Relaxed crystal structures

Ca2Rh4PtB4 (Fmmm), relaxed in r2SCAN:
{"group": "Fmmm", "cell": {"a": 5.496, "b": 9.764, "c": 11.269}, "sites": [["Ca", "8i", 0, 0, 0.3567], ["Rh", "8e", 0.25, 0.25, 0], ["Rh", "8f", 0.25, 0.25, 0.25], ["Pt", "4a", 0, 0, 0], ["B", "16m", 0, 0.1631, 0.1313]]}

La3Rh4Ge4 (Immm), relaxed in r2SCAN:
{"group": "Immm", "cell": {"a": 4.19, "b": 4.246, "c": 25.354}, "sites": [["La", "2a", 0, 0, 0], ["La", "4j", 0.5, 0, 0.3556], ["Rh", "4i", 0, 0, 0.2498], ["Rh", "4j", 0.5, 0, 0.1006], ["Ge", "4i", 0, 0, 0.4506], ["Ge", "4j", 0.5, 0, 0.1989]]}

PrRhSi2 (Cmcm), relaxed in r2SCAN:
{"group": "Cmcm", "cell": {"a": 4.293, "b": 16.811, "c": 4.184}, "sites": [["Pr", "4c", 0, 0.1056, 0.25], ["Rh", "4c", 0, 0.3194, 0.25], ["Si", "4c", 0, 0.4597, 0.25], ["Si", "4c", 0, 0.7507, 0.25]]}

TbRh2Si2 (I4/mmm), relaxed in r2SCAN:
{"group": "I4/mmm", "cell": {"a": 4.041, "c": 9.962}, "sites": [["Tb", "2a", 0, 0, 0], ["Rh", "4d", 0, 0.5, 0.25], ["Si", "4e", 0, 0, 0.3774]]}

CaRh2Ge2 (I4/mmm), relaxed in r2SCAN:
{"group": "I4/mmm", "cell": {"a": 4.143, "c": 10.41}, "sites": [["Ca", "2a", 0, 0, 0], ["Rh", "4d", 0, 0.5, 0.25], ["Ge", "4e", 0, 0, 0.3733]]}

CeRhGe3 (I4mm), relaxed in r2SCAN:
{"group": "I4mm", "cell": {"a": 4.404, "c": 10.053}, "sites": [["Ce", "2a", 0, 0, 0], ["Rh", "2a", 0, 0, 0.3389], ["Ge", "2a", 0, 0, 0.5771], ["Ge", "4b", 0, 0.5, 0.2358]]}

CeRh6Ge4 (P-6m2), relaxed in r2SCAN:
{"group": "P-6m2", "cell": {"a": 7.161, "c": 3.859}, "sites": [["Ce", "1a", 0, 0, 0], ["Rh", "3j", 0.5329, 0.4671, 0], ["Rh", "3k", 0.1999, 0.8001, 0.5], ["Ge", "1c", "1/3", "2/3", 0], ["Ge", "3k", 0.801, 0.199, 0.5]]}

Ce3Rh4Si4 (Immm), relaxed in r2SCAN:
{"group": "Immm", "cell": {"a": 4.046, "b": 4.165, "c": 24.442}, "sites": [["Ce", "2a", 0, 0, 0], ["Ce", "4j", 0.5, 0, 0.3557], ["Rh", "4i", 0, 0, 0.2499], ["Rh", "4j", 0.5, 0, 0.0995], ["Si", "4i", 0, 0, 0.4516], ["Si", "4j", 0.5, 0, 0.1986]]}
